Relaxed point defects in CdInBr3 (Pnma)

Each is one defect in a periodic cell, named by the atoms that it adds and removes. Nearby atoms may have rearranged, and its site needn't be the most stable one. Unless it was free, the lattice is the bulk crystal's, which may come from another functional.

Br in place of one Cd atom (Br37Cd11In12, charge -1), loosely relaxed in r2SCAN+rVV10:
60
Lattice="9.4195 -4.0856 0 0 12.2568 0 0 4.0856 15.3048" pbc="T T T"
Br 3.168 7.091 0.02
Br 6.429 9.026 0.168
Cd 1.459 5.017 0.819
Cd 1.642 9.195 0.901
Br 1.945 1.134 1.382
Br 9.148 3.048 1.573
Br 8.826 -0.656 1.688
Br 9.11 6.752 1.787
In 5.14 3.238 2.211
In 5.324 -1.063 2.39
In 5.099 7.047 2.629
Br 2.619 4.999 3.253
Br 2.912 9.184 3.282
Br 2.881 0.988 3.573
Br 7.363 9.157 4.343
Br 7.337 1.086 4.44
Br 7.335 5.022 4.428
In 0.351 7.15 4.916
In 0.26 11.137 4.946
In 0.285 3.124 4.967
Br 4.377 3.062 6.046
Br 4.432 7.148 6.029
Br 4.454 11.243 6.015
Cd 6.163 5.089 6.839
Cd 6.246 9.202 6.791
Cd 6.183 1.045 6.852
Br 1.509 5.141 7.497
Br 1.505 9.147 7.519
Br 1.488 13.265 7.455
Br 7.823 3.074 7.742
Br 7.827 7.125 7.725
Br 7.843 -0.99 7.784
Cd 3.043 3.047 8.507
Cd 3.138 7.143 8.53
Cd 3.072 11.234 8.461
Br 4.932 9.227 9.235
Br 4.857 1.015 9.301
Br 4.87 5.067 9.305
In 8.997 1.15 10.314
In 8.99 5.063 10.309
In 8.841 9.159 10.333
Br 1.827 11.193 10.82
Br 1.833 3.067 10.887
Br 2.089 7.253 10.987
Br 6.592 7.187 11.97
Br 7.248 11.389 12.031
Br 6.645 2.985 12.17
In 4.39 9.473 12.64
In 4.009 5.086 12.809
In 4.407 13.032 12.822
Br 0.15 9.212 13.602
Br 0.377 13.166 13.626
Br 0.61 5.211 14.115
Cd 7.862 7.18 14.346
Cd 7.894 3.033 14.505
Cd 8.295 11.257 14.533
Br 3.305 7.604 14.752
Br 3.411 2.682 14.932
Br 6.361 9.312 15.207
Br 6.109 5.211 15.284

Br in place of one Cd atom (Br37Cd11In12, charge -3), relaxed in r2SCAN+rVV10:
60
Lattice="9.4195 -4.0856 0 0 12.2568 0 0 4.0856 15.3048" pbc="T T T"
Br 6.211 1.063 0.028
Br 6.365 5.287 0.02
Br 3.121 7.107 0.066
Br 6.419 9.043 0.102
Cd 1.437 5.047 0.819
Cd 1.502 9.137 0.904
Br 2.69 1.095 0.986
Br 9.117 -0.9 1.597
Br 9.084 3.044 1.595
Br 9.285 7.042 1.651
In 4.529 -0.704 2.346
In 4.563 2.788 2.408
In 5.25 7.118 2.591
Br 2.678 5.086 3.248
Br 2.779 9.156 3.298
Br 2.421 0.933 4.245
Br 7.177 5.003 4.289
Br 7.329 1.062 4.386
Br 7.583 9.163 4.41
In 0.472 11.076 4.84
In 0.15 7.196 4.915
In 0.504 3.12 4.957
Br 4.516 7.208 6.028
Br 4.429 3.082 6.124
Br 4.579 11.146 6.077
Cd 6.269 1.012 6.816
Cd 6.203 5.108 6.795
Cd 6.431 9.204 6.813
Br 1.576 5.184 7.539
Br 1.576 9.148 7.57
Br 7.88 3.091 7.701
Br 1.483 13.244 7.67
Br 7.873 7.063 7.784
Br 7.926 -0.962 7.88
Cd 3.233 7.139 8.528
Cd 3.169 11.219 8.484
Cd 3.076 3.091 8.556
Br 4.932 1.026 9.286
Br 4.941 5.075 9.321
Br 5.033 9.218 9.26
In 9.08 4.979 10.312
In 8.909 9.086 10.326
In 8.961 1.224 10.539
Br 1.843 3.041 10.915
Br 1.901 11.15 10.863
Br 2.187 7.318 10.979
Br 7.245 11.307 11.858
Br 6.494 7.216 11.981
Br 6.523 3.013 12.142
In 4.461 9.567 12.567
In 4.505 12.931 12.694
In 3.642 5.1 13.288
Br 0.329 5.271 13.569
Br 0.091 9.285 13.575
Br 0.265 13.149 13.613
Cd 7.718 7.203 14.352
Cd 8.221 11.297 14.434
Cd 7.863 3.063 14.475
Br 3.267 7.838 14.557
Br 3.341 14.654 14.761

Br in place of one Cd atom (Br37Cd11In12, charge -2, atomic moments summing to 0.8 μB), loosely relaxed in r2SCAN+rVV10:
60
Lattice="9.4195 -4.0856 0 0 12.2568 0 0 4.0856 15.3048" pbc="T T T"
Br 6.328 5.307 0.014
Br 3.098 7.128 0.056
Br 6.396 9.093 0.064
Cd 1.532 4.962 0.798
Cd 1.483 9.154 0.927
Br 2.812 1.589 1.04
Br 9.063 -0.828 1.597
Br 9.112 3.034 1.616
Br 9.312 7.107 1.645
In 4.396 -0.498 2.313
In 5.123 2.874 2.592
In 5.226 7.216 2.628
Br 2.868 5.016 3.146
Br 2.803 9.164 3.286
Br 2.206 0.669 4.149
Br 7.027 4.969 4.252
Br 7.376 1.015 4.458
Br 7.587 9.111 4.462
In 0.549 3.034 4.885
In 0.15 7.251 4.917
In 0.352 10.88 4.866
Br 4.473 7.196 6.033
Br 4.386 2.97 6.069
Br 4.574 11.128 6.108
Cd 6.12 5.064 6.792
Cd 6.266 0.969 6.878
Cd 6.402 9.175 6.853
Br 1.53 5.139 7.497
Br 1.558 9.153 7.631
Br 7.847 3.101 7.687
Br 1.462 13.186 7.684
Br 7.81 7.013 7.809
Br 7.915 -1.027 7.921
Cd 3.027 3.05 8.524
Cd 3.179 7.094 8.491
Cd 3.187 11.21 8.532
Br 4.914 1.023 9.346
Br 4.891 5.029 9.313
Br 4.967 9.181 9.329
In 9.103 5.01 10.268
In 8.985 9.044 10.3
In 8.944 1.169 10.505
Br 1.819 3.027 10.914
Br 2.071 7.219 10.893
Br 2.02 11.09 10.963
Br 7.211 11.245 11.885
Br 6.392 7.349 12.06
Br 6.462 2.975 12.155
In 4.651 9.675 12.652
In 4.516 12.977 12.919
In 3.809 5.099 12.96
Br 0.336 5.275 13.589
Br 0.076 9.314 13.567
Br 0.256 13.153 13.626
Br 3.318 7.894 14.222
Cd 7.901 3.084 14.444
Cd 7.749 7.212 14.396
Cd 8.249 11.329 14.454
Br 3.28 2.581 14.808
Br 6.182 5.16 15.25

Br in place of one In atom (Br37Cd12In11, charge -2), relaxed in r2SCAN+rVV10:
60
Lattice="9.4195 -4.0856 0 0 12.2568 0 0 4.0856 15.3048" pbc="T T T"
Br 6.28 5.081 0.232
Br 6.273 1.054 0.273
Br 6.25 9.163 0.305
Cd 1.565 9.193 0.847
Cd 1.55 1.015 0.868
Cd 1.503 5.11 0.872
Br 9.17 3.082 1.605
Br 9.171 -1.02 1.683
Br 9.211 7.127 1.674
In 5.187 -1.019 2.69
In 5.192 3.078 2.667
In 5.175 7.112 2.651
Br 2.728 1.018 3.28
Br 2.66 5.102 3.312
Br 2.734 9.191 3.27
Br 7.404 9.157 4.244
Br 7.452 1.03 4.253
Br 7.47 5.152 4.258
In 0.54 3.059 4.995
In 0.535 7.173 4.972
In 0.43 11.267 5.114
Br 4.511 3.082 5.952
Br 4.502 7.158 5.96
Br 4.46 11.231 5.978
Cd 6.28 1.02 6.694
Cd 6.352 5.156 6.704
Cd 6.308 9.17 6.707
Br 7.945 3.073 7.449
Br 1.69 5.093 7.411
Br 7.926 -1.033 7.455
Br 1.602 9.176 7.544
Br 1.601 13.315 7.565
Br 7.944 7.174 7.681
Cd 3.241 3.08 8.491
Cd 3.212 7.13 8.476
Cd 3.172 11.244 8.534
Br 5.051 1.012 9.187
Br 5.092 5.107 9.18
Br 5.048 9.213 9.199
Br 8.746 1.032 10.321
In 8.734 3.927 10.38
In 8.813 10.396 10.391
Br 2.077 11.206 10.943
Br 2.396 3.107 11.017
Br 2.288 7.164 10.952
Br 6.641 7.147 12.043
Br 6.347 3.055 12.314
Br 6.42 11.214 12.261
In 4.083 9.165 12.584
In 3.924 13.195 12.623
In 4.178 5.212 12.731
Br 0.182 9.145 13.696
Br 0.219 13.303 13.689
Br 0.201 5.11 13.776
Cd 7.813 7.148 14.391
Cd 7.8 3.037 14.539
Cd 7.829 11.241 14.523
Br 3.186 3.064 15.231
Br 3.16 7.182 15.299
Br 3.151 11.201 15.251

Br in place of one In atom (Br37Cd12In11, charge -4), relaxed in r2SCAN+rVV10:
60
Lattice="9.4195 -4.0856 0 0 12.2568 0 0 4.0856 15.3048" pbc="T T T"
Br 3.276 -0.94 0.033
Br 3.146 3.038 0.021
Br 6.387 1.088 0.209
Br 6.286 5.009 0.185
Br 6.292 9.206 0.284
Cd 1.646 9.195 0.814
Cd 1.49 1.015 0.91
Cd 1.565 5.088 0.911
Br 9.23 3.079 1.594
Br 9.158 7.047 1.624
Br 9.18 -0.986 1.727
In 5.242 7.163 2.632
In 5.152 -0.909 2.707
In 5.135 2.859 2.886
Br 2.886 9.224 3.189
Br 2.787 5.134 3.301
Br 2.492 0.829 3.379
Br 6.965 4.998 4.106
Br 7.585 9.066 4.259
Br 7.577 1.039 4.389
In 0.361 7.411 4.997
In 0.337 10.831 5.072
In 0.787 3.011 5.266
Br 4.337 2.899 5.907
Br 4.447 7.273 5.899
Br 4.58 11.121 5.936
Cd 5.954 5.063 6.66
Cd 6.415 9.096 6.692
Cd 6.258 0.983 6.781
Br 1.498 5.551 6.981
Br 1.467 12.703 6.997
Br 7.771 3.185 7.441
Br 7.95 -1.093 7.526
Br 7.788 6.931 7.609
Br 1.58 9.159 7.721
Cd 3.162 7.095 8.526
Cd 2.318 3.042 8.648
Cd 3.206 11.236 8.557
Br 4.982 0.931 9.186
Br 4.868 5.092 9.168
Br 5.06 9.165 9.194
Br 8.869 1.13 10.222
In 8.788 4.039 10.337
In 9.409 10.51 10.276
Br 2.287 7.246 11.045
Br 2.158 11.253 11.005
Br 2.592 3.304 11.771
Br 7.01 7.235 11.886
Br 6.593 11.205 12.157
Br 6.431 3.096 12.269
In 4.342 9.154 12.516
In 4.38 5.421 12.692
In 4.096 13.21 12.675
Br 0.29 9.129 13.695
Br 0.326 13.315 13.707
Br 0.197 5.122 13.802
Cd 7.931 7.158 14.339
Cd 7.863 3.065 14.527
Cd 7.81 11.204 14.49
Br 3.196 11.161 15.203

Br in place of one In atom (Br37Cd12In11, charge -1, atomic moments summing to 0.7 μB), loosely relaxed in r2SCAN+rVV10:
60
Lattice="9.4195 -4.0856 0 0 12.2568 0 0 4.0856 15.3048" pbc="T T T"
Br 6.265 1.039 0.203
Br 6.278 5.086 0.161
Br 6.242 9.114 0.193
Cd 1.58 0.994 0.833
Cd 1.56 9.177 0.847
Cd 1.5 5.085 0.862
Br 9.166 3.056 1.6
Br 9.17 -1.053 1.658
Br 9.234 7.125 1.688
In 5.202 3.068 2.647
In 5.153 7.118 2.637
In 5.158 -1.039 2.688
Br 2.757 0.999 3.248
Br 2.669 5.076 3.295
Br 2.753 9.18 3.265
Br 7.454 5.149 4.286
Br 7.492 0.97 4.355
Br 7.422 9.158 4.358
In 0.605 3.03 4.956
In 0.476 7.171 4.963
In 0.37 11.248 5.132
Br 4.499 3.043 5.949
Br 4.473 7.124 5.994
Br 4.491 11.216 6.03
Cd 6.303 5.133 6.723
Cd 6.277 1.018 6.758
Cd 6.271 9.117 6.782
Br 1.648 5.058 7.437
Br 7.909 3.101 7.515
Br 7.922 -1.085 7.629
Br 1.575 9.144 7.568
Br 1.575 13.284 7.585
Br 7.904 7.127 7.767
Cd 3.217 3.044 8.467
Cd 3.173 7.09 8.512
Cd 3.139 11.225 8.563
Br 5.007 0.998 9.25
Br 5.008 5.052 9.235
Br 4.988 9.182 9.253
Br 8.758 1.303 10.314
In 8.904 4.559 10.313
In 8.879 10.981 10.382
Br 2.238 3.02 11.023
Br 2.246 7.212 11.009
Br 1.983 11.185 10.953
Br 6.662 7.101 11.993
Br 6.63 11.085 12.099
Br 6.408 3.072 12.236
In 4.067 9.124 12.523
In 4.046 13.107 12.6
In 4.308 5.166 12.703
Br 0.175 9.132 13.675
Br 0.23 13.273 13.676
Br 0.207 5.077 13.758
Cd 7.827 7.147 14.372
Cd 7.801 3.018 14.503
Cd 7.873 11.207 14.537
Br 3.191 3.023 15.175
Br 3.152 7.173 15.229
Br 3.133 11.19 15.223

Br in place of one In atom (Br37Cd12In11, charge -3, atomic moments summing to 0.6 μB), relaxed in r2SCAN+rVV10:
60
Lattice="9.4195 -4.0856 0 0 12.2568 0 0 4.0856 15.3048" pbc="T T T"
Br 3.154 3.062 0.032
Br 6.373 1.068 0.229
Br 6.297 5.032 0.189
Br 6.297 9.182 0.259
Cd 1.624 9.187 0.814
Cd 1.514 1.008 0.896
Cd 1.553 5.101 0.911
Br 9.222 3.085 1.601
Br 9.19 7.062 1.638
Br 9.178 -1.003 1.703
In 5.234 7.137 2.621
In 5.126 -0.965 2.66
In 5.172 2.942 2.833
Br 2.863 9.212 3.189
Br 2.736 5.139 3.326
Br 2.549 0.874 3.359
Br 7.114 5.042 4.152
Br 7.521 1.044 4.344
Br 7.533 9.093 4.279
In 0.606 3.034 5.043
In 0.434 7.289 5.057
In 0.392 10.983 5.146
Br 4.345 2.959 5.938
Br 4.434 7.234 5.93
Br 4.51 11.148 5.958
Cd 6.21 1.012 6.742
Cd 6.059 5.077 6.656
Cd 6.36 9.119 6.708
Br 1.561 5.324 7.145
Br 1.48 12.951 7.2
Br 7.905 -1.042 7.497
Br 7.809 3.139 7.457
Br 7.811 6.995 7.64
Br 1.564 9.144 7.681
Cd 3.176 7.092 8.509
Cd 3.178 11.224 8.543
Cd 2.693 3.037 8.698
Br 4.945 0.986 9.195
Br 4.907 5.058 9.164
Br 5.047 9.179 9.198
Br 8.887 1.128 10.245
In 9.226 10.548 10.274
In 8.81 4.07 10.352
Br 2.32 7.221 11.027
Br 2.124 11.238 10.98
Br 2.571 3.208 11.544
Br 6.886 7.183 11.934
Br 6.642 11.163 12.13
Br 6.428 3.085 12.261
In 4.266 9.165 12.528
In 4.121 13.149 12.657
In 4.351 5.339 12.77
Br 0.273 9.131 13.694
Br 0.304 13.296 13.686
Br 0.224 5.11 13.786
Cd 7.911 7.152 14.354
Cd 7.863 3.052 14.509
Cd 7.843 11.203 14.493
Br 3.191 11.17 15.217
Br 3.25 3.112 15.269

Cd in place of one Br atom (Br35Cd13In12, charge +1), relaxed in r2SCAN+rVV10:
60
Lattice="9.4195 -4.0856 0 0 12.2568 0 0 4.0856 15.3048" pbc="T T T"
Br 6.298 1.024 0.139
Br 6.247 5.06 0.187
Br 6.234 9.252 0.204
Cd 1.531 1.03 0.932
Cd 1.594 5.094 0.862
Cd 1.568 9.177 0.862
Br 9.235 3.047 1.65
Br 9.199 -1.027 1.672
Br 9.16 7.147 1.664
In 5.181 -0.967 2.545
In 5.114 7.144 2.606
In 5.213 3.014 2.774
Br 2.745 5.016 3.298
Br 2.755 9.299 3.272
Cd 2.605 0.985 3.777
Br 7.368 5.075 4.266
Br 7.332 9.245 4.314
Br 7.536 0.997 4.405
In 0.198 11.245 4.867
In 0.543 7.175 5.014
In 0.326 3.059 5.064
Br 4.451 3.016 5.989
Br 4.436 7.142 5.974
Br 4.443 11.315 5.979
Cd 6.246 5.124 6.749
Cd 6.297 1.026 6.812
Cd 6.197 9.191 6.762
Br 1.513 5.072 7.479
Br 1.54 9.224 7.496
Br 7.88 7.162 7.633
Br 1.529 13.267 7.553
Br 7.871 -1.059 7.701
Br 7.875 3.104 7.697
Cd 3.139 3.054 8.523
Cd 3.118 7.147 8.467
Cd 3.158 11.233 8.516
Br 4.927 5.106 9.23
Br 4.941 9.177 9.245
Br 4.952 1.024 9.278
In 8.978 1.008 10.298
In 8.999 5.122 10.276
In 9.023 9.158 10.311
Br 1.954 3.079 10.922
Br 1.93 7.127 10.87
Br 2.015 11.235 10.948
Br 6.698 3.08 12.034
Br 6.712 7.149 12.055
Br 6.58 11.24 12.105
In 4.308 5.122 12.653
In 4.265 9.143 12.702
In 4.252 13.325 12.667
Br 0.199 5.085 13.718
Br 0.269 9.175 13.688
Br 0.223 13.319 13.705
Cd 7.881 3.071 14.438
Cd 7.905 7.149 14.458
Cd 7.797 11.238 14.484
Br 3.182 11.235 15.187
Br 3.152 3.125 15.275
Br 3.185 7.088 15.289

Cd in place of one Br atom (Br35Cd13In12, charge +3), loosely relaxed in r2SCAN+rVV10:
60
Lattice="9.4195 -4.0856 0 0 12.2568 0 0 4.0856 15.3048" pbc="T T T"
Br 3.369 -0.987 0.121
Br 6.458 0.978 0.124
Br 6.427 9.2 0.122
Br 6.404 5.073 0.21
Cd 1.636 0.99 0.459
Cd 1.712 5.067 0.766
Cd 1.653 9.215 0.805
Br 0.046 2.934 1.61
Br 9.346 3.024 1.626
Br 9.396 7.219 1.67
In 5.43 7.302 2.377
In 5.807 2.923 2.468
Br 2.942 4.975 3.201
Br 2.87 9.317 3.303
Cd 2.328 2.463 3.945
In 2.33 11.882 3.879
Br 7.612 0.863 4.42
Br 7.523 5.129 4.358
Br 7.503 9.15 4.439
In 0.677 7.098 4.956
In 9.383 -1.05 5.399
In 9.359 7.037 5.362
Br 4.426 2.947 5.917
Br 4.392 7.033 5.936
Br 4.441 11.294 5.93
Cd 6.028 9.094 6.697
Cd 6.28 1.044 6.807
Cd 6.171 5.034 6.763
Br 1.481 4.987 7.389
Br 1.531 9.199 7.43
Br 1.504 13.19 7.528
Br 7.801 -1.151 7.685
Br 7.865 3.079 7.654
Br 7.821 7.113 7.671
Cd 3.077 7.08 8.439
Cd 3.095 2.991 8.519
Cd 3.132 11.188 8.538
Br 4.936 0.982 9.215
Br 4.872 5.044 9.194
Br 4.908 9.122 9.182
In 8.915 0.976 10.258
In 8.994 5.098 10.361
In 9.067 9.106 10.431
Br 1.891 7.085 10.795
Br 1.921 3.029 10.881
Br 2.093 11.226 10.985
Br 6.836 3.075 11.967
Br 6.577 11.183 12.001
Br 6.724 7.139 12.054
In 4.206 9.138 12.606
In 4.46 5.053 12.676
In 4.33 13.366 12.66
Br 0.244 5.05 13.479
Br 0.389 9.147 13.644
Br 0.284 13.321 13.687
Cd 7.851 11.228 14.341
Cd 7.995 3.048 14.402
Cd 8.003 7.106 14.397
Br 3.286 11.263 15.221
Br 3.382 7.07 15.276

Cd in place of one Br atom (Br35Cd13In12, charge -1), relaxed in r2SCAN+rVV10:
60
Lattice="9.4195 -4.0856 0 0 12.2568 0 0 4.0856 15.3048" pbc="T T T"
Br 6.321 5.222 0.05
Br 6.219 1.045 0.096
Br 6.353 9.139 0.102
Cd 1.562 5.054 0.833
Cd 1.541 9.178 0.814
Cd 2.175 1.115 1.189
Br 9.241 -0.968 1.646
Br 9.195 3.036 1.616
Br 9.243 7.071 1.635
In 4.534 -0.572 2.208
In 5.198 7.2 2.552
In 4.86 2.756 3.051
Br 2.78 9.274 3.207
Br 2.787 5.048 3.265
Cd 2.272 0.861 4.149
Br 7.003 4.881 4.143
Br 7.414 1.029 4.435
Br 7.533 9.189 4.396
In 0.171 10.996 4.748
In 0.286 7.288 4.939
In 0.37 3.152 5.043
Br 4.47 7.201 6.001
Br 4.509 11.243 6.037
Br 4.383 3.035 6.122
Cd 6.193 5.13 6.748
Cd 6.327 9.202 6.799
Cd 6.287 1.008 6.879
Br 1.535 5.175 7.54
Br 1.577 9.184 7.575
Br 1.51 13.266 7.623
Br 7.856 3.135 7.652
Br 7.886 7.069 7.671
Br 7.927 -1.001 7.81
Cd 3.195 7.153 8.513
Cd 3.171 11.241 8.516
Cd 3.015 3.097 8.625
Br 4.925 1.052 9.31
Br 4.928 5.069 9.279
Br 5.018 9.218 9.257
In 9.111 4.999 10.306
In 8.887 9.087 10.295
In 8.939 1.198 10.606
Br 1.924 11.176 10.888
Br 1.825 3.046 10.982
Br 2.216 7.271 11.005
Br 7.125 11.279 11.866
Br 6.559 7.163 12.044
Br 6.597 3.024 12.146
In 4.127 5.113 12.714
In 4.319 9.369 12.673
In 4.418 13.016 12.749
Br 0.156 9.241 13.632
Br 0.239 13.161 13.616
Br 0.347 5.193 13.712
Cd 7.785 7.178 14.436
Cd 8.069 11.27 14.414
Cd 7.914 3.063 14.507
Br 3.227 2.729 14.749
Br 3.282 7.433 14.85
Br 3.164 11.209 15.275

Cd in place of one Br atom (Br35Cd13In12, charge -3), relaxed in r2SCAN+rVV10:
60
Lattice="9.4195 -4.0856 0 0 12.2568 0 0 4.0856 15.3048" pbc="T T T"
Br 6.302 1.048 0.073
Br 6.287 5.048 0.177
Br 6.317 9.232 0.155
Cd 1.628 9.207 0.821
Cd 1.531 1.014 0.891
Cd 1.601 5.12 0.893
Br 9.234 3.08 1.643
Br 9.175 -0.992 1.652
Br 9.174 7.118 1.654
In 5.221 7.19 2.688
In 5.246 -0.985 2.823
In 5.116 2.949 2.75
Br 2.815 9.218 3.227
Br 2.65 0.985 3.311
Br 2.837 5.124 3.263
Br 7.01 5.024 4.234
Br 7.244 1.053 4.394
Br 7.353 9.189 4.35
In 0.488 3.226 5.107
In 0.382 10.738 5.077
In 0.371 7.251 5.171
Br 4.291 3.022 6.021
Br 4.341 7.169 5.994
Br 4.37 11.255 5.962
Cd 1.312 13.028 6.647
Cd 6.04 5.056 6.77
Cd 6.114 9.231 6.755
Cd 6.116 1.044 6.862
Br 1.516 9.001 7.515
Br 1.437 5.266 7.563
Br 7.715 7.103 7.623
Br 7.801 -1.021 7.657
Br 7.772 3.133 7.699
Cd 2.487 2.705 8.469
Cd 3.175 7.14 8.647
Cd 2.69 11.527 8.709
Br 4.866 5.104 9.287
Br 4.876 9.218 9.253
Br 5.047 1.049 9.352
In 0.364 13.231 9.675
In 9.307 5.732 10.228
In 9.145 0.736 10.313
Br 1.836 7.159 10.984
Br 2.327 3.231 11.329
Br 2.534 11.138 11.57
Br 6.874 3.173 11.946
Br 6.986 7.21 11.936
Br 6.648 11.159 12.101
In 4.407 5.231 12.482
In 4.39 8.992 12.611
In 4.425 13.382 12.611
Br 0.209 5.094 13.718
Br 0.306 9.193 13.728
Br 0.279 13.31 13.714
Cd 7.88 3.094 14.416
Cd 7.934 7.158 14.439
Cd 7.843 11.202 14.479
Br 3.182 3.122 15.197
Br 3.128 7.119 15.22
Br 3.233 11.229 15.208

Cd in place of one Br atom (Br35Cd13In12, charge +2, atomic moments summing to 0.7 μB), loosely relaxed in r2SCAN+rVV10:
60
Lattice="9.4195 -4.0856 0 0 12.2568 0 0 4.0856 15.3048" pbc="T T T"
Br 6.38 0.991 0.107
Br 6.346 9.233 0.111
Br 6.329 5.041 0.186
Br 3.333 -0.951 0.279
Cd 1.546 1.028 0.569
Cd 1.681 5.119 0.76
Cd 1.623 9.192 0.817
Br 9.347 -1.078 1.604
Br 9.274 3.026 1.604
Br 9.281 7.178 1.654
In 5.734 2.811 2.543
In 5.458 7.248 2.484
Br 2.843 5.208 3.208
Br 2.799 8.994 3.284
Cd 2.591 2.482 3.654
In 2.637 11.788 3.709
Br 7.429 5.071 4.329
Br 7.544 0.892 4.377
Br 7.535 9.161 4.441
In 0.608 7.11 4.943
In 0.018 11.101 5.239
In 0.114 3.029 5.268
Br 4.461 2.995 5.971
Br 4.465 7.082 5.991
Br 4.509 11.231 5.959
Cd 6.323 1.031 6.8
Cd 6.222 5.062 6.791
Cd 6.188 9.097 6.778
Br 1.508 5.023 7.418
Br 1.556 9.179 7.473
Br 1.513 13.204 7.461
Br 7.853 -1.108 7.688
Br 7.872 3.079 7.713
Br 7.886 7.088 7.71
Cd 3.105 3.006 8.5
Cd 3.116 7.086 8.472
Cd 3.132 11.193 8.527
Br 4.935 0.98 9.212
Br 4.9 5.045 9.248
Br 4.931 9.145 9.232
In 8.943 0.972 10.241
In 8.993 5.087 10.337
In 9.038 9.123 10.377
Br 1.925 7.081 10.846
Br 1.925 3.022 10.865
Br 2.064 11.243 10.972
Br 6.819 3.079 11.967
Br 6.708 7.122 12.023
Br 6.565 11.205 12.058
In 4.203 9.134 12.603
In 4.411 5.041 12.667
In 4.353 13.358 12.692
Br 0.236 5.041 13.521
Br 0.339 9.159 13.638
Br 0.272 13.33 13.68
Cd 7.953 3.05 14.41
Cd 7.955 7.122 14.389
Cd 7.826 11.222 14.428
Br 3.253 11.277 15.141
Br 3.293 7.102 15.268

Cd in place of one Br atom (Br35Cd13In12, charge -2, atomic moments summing to 0.5 μB), relaxed in r2SCAN+rVV10:
60
Lattice="9.4195 -4.0856 0 0 12.2568 0 0 4.0856 15.3048" pbc="T T T"
Br 6.287 1.041 0.057
Br 6.261 9.255 0.147
Br 6.257 5.059 0.195
Cd 1.602 9.213 0.804
Cd 1.52 1.037 0.871
Cd 1.628 5.11 0.89
Br 9.251 3.066 1.641
Br 9.172 7.127 1.635
Br 9.194 -0.978 1.654
In 5.232 7.185 2.641
In 5.19 -0.925 2.723
In 5.229 2.906 2.856
Br 2.843 9.265 3.174
Br 2.596 0.923 3.297
Br 2.856 5.093 3.253
Br 7.033 5.06 4.22
Br 7.511 9.132 4.368
Br 7.568 1.038 4.511
In 0.392 7.526 5.127
In 0.525 2.979 5.175
In 0.488 11 5.152
Br 4.416 2.949 5.928
Br 4.573 11.221 5.897
Br 4.371 7.206 5.967
Cd 6.021 5.073 6.742
Cd 6.227 9.165 6.744
Cd 6.255 1.015 6.868
Cd 1.555 13.061 6.961
Br 1.355 5.379 7.341
Br 7.901 -1.125 7.747
Br 7.747 7.056 7.667
Br 1.464 9.085 7.664
Br 7.745 3.188 7.771
Cd 2.513 2.97 8.447
Cd 3.113 7.131 8.56
Cd 3.01 11.34 8.594
Br 4.705 5.019 9.22
Br 4.875 9.195 9.225
Br 5.051 0.969 9.31
In 0.412 13.273 9.828
In 8.986 0.913 10.316
In 8.983 5.315 10.364
Br 1.84 7.132 10.95
Br 2.118 3.183 11.325
Br 2.313 11.156 11.289
Br 6.832 3.141 11.957
Br 6.83 7.202 11.976
Br 6.646 11.189 12.102
In 4.317 5.175 12.571
In 4.295 13.365 12.583
In 4.328 9.119 12.706
Br 0.167 5.122 13.705
Br 0.267 9.197 13.709
Br 0.22 13.296 13.689
Cd 7.898 7.165 14.445
Cd 7.865 3.091 14.45
Cd 7.808 11.231 14.501
Br 3.208 11.238 15.142
Br 3.173 3.137 15.194
Br 3.145 7.115 15.2

Cd in place of one Br atom (Br35Cd13In12, charge -4, atomic moments summing to 0.4 μB), relaxed in r2SCAN+rVV10:
60
Lattice="9.4195 -4.0856 0 0 12.2568 0 0 4.0856 15.3048" pbc="T T T"
Br 6.342 1.114 0.198
Br 6.336 5.133 0.196
Br 6.341 9.244 0.208
Cd 1.699 9.261 0.788
Cd 1.584 1.071 0.883
Cd 1.616 5.175 0.899
Br 9.213 -0.945 1.698
Br 9.285 3.165 1.689
Br 9.26 7.154 1.691
In 5.375 7.198 2.703
In 5.324 -0.954 2.792
In 5.138 3.08 2.763
Br 2.932 9.224 3.17
Br 2.776 1.06 3.262
Br 2.854 5.232 3.257
Br 7.08 1.142 4.329
Br 7.09 5.071 4.255
Br 7.309 9.237 4.287
In 0.63 10.123 5.068
In 0.572 3.546 5.3
In 0.462 6.839 5.282
Br 4.224 3.122 6.045
Br 4.332 7.162 6.017
Br 4.316 11.226 5.951
Cd 1.073 12.909 5.995
Cd 6.098 9.232 6.718
Cd 6.074 5.056 6.784
Cd 5.962 1.093 6.851
Br 7.768 -0.93 7.514
Br 7.805 7.155 7.48
Br 7.792 3.059 7.635
Br 1.604 5.255 7.828
Br 1.582 8.952 7.753
Cd 1.889 2.38 8.281
Cd 2.267 11.672 8.416
Cd 3.372 7.156 8.818
Br 4.858 0.977 9.275
Br 5.064 9.242 9.276
Br 5.146 5.195 9.361
In 0.025 13.027 9.928
In 9.174 0.119 10.29
In 9.028 5.658 10.262
Br 2.03 7.198 11.139
Br 2.514 3.226 11.269
Br 2.431 11.17 11.363
Br 6.938 7.263 12.043
Br 6.792 3.167 12.06
Br 6.713 11.18 12.11
In 4.323 5.24 12.534
In 4.357 13.35 12.528
In 4.24 9.084 12.554
Br 0.248 5.147 13.745
Br 0.318 13.363 13.705
Br 0.289 9.235 13.75
Cd 7.866 3.133 14.48
Cd 7.941 7.212 14.504
Cd 7.881 11.271 14.5
Br 3.239 3.176 15.181
Br 3.153 7.203 15.214
Br 3.239 11.257 15.173
